Relaxed crystal structures

ScB12 (Fm-3m), relaxed in PBEsol:
{"group": "Fm-3m", "cell": {"a": 7.374}, "sites": [["Sc", "4a", 0, 0, 0], ["B", "48i", 0.5, 0.1693, 0.1693]]}

PrB12 (Fm-3m), relaxed in r2SCAN:
{"group": "Fm-3m", "cell": {"a": 7.596}, "sites": [["Pr", "4a", 0, 0, 0], ["B", "48i", 0.5, 0.1683, 0.1683]]}
